Relaxed crystal structures

Ti2Nb2C3 (R-3m), no spin, relaxed in r2SCAN:
{"group": "R-3m", "cell": {"a": 3.118, "c": 30.032}, "sites": [["Nb", "6c", 0, 0, 0.2895], ["Ti", "6c", 0, 0, 0.1257], ["C", "3a", 0, 0, 0], ["C", "6c", 0, 0, 0.4216]]}

TiNbC (P3m1), relaxed in r2SCAN:
{"group": "P3m1", "cell": {"a": 3.086, "c": 4.947}, "sites": [["Ti", "1a", 0, 0, 0], ["Nb", "1b", "1/3", "2/3", 0.4925], ["C", "1c", "2/3", "1/3", 0.2355]]}

TiNbC (Imma), relaxed in r2SCAN:
{"group": "Imma", "cell": {"a": 6.237, "b": 6.302, "c": 8.322}, "sites": [["Ti", "8h", 0, 0.9842, 0.253], ["Nb", "8i", 0.2414, 0.25, 0.0063], ["C", "4a", 0, 0, 0], ["C", "4d", 0.25, 0.25, 0.75]]}
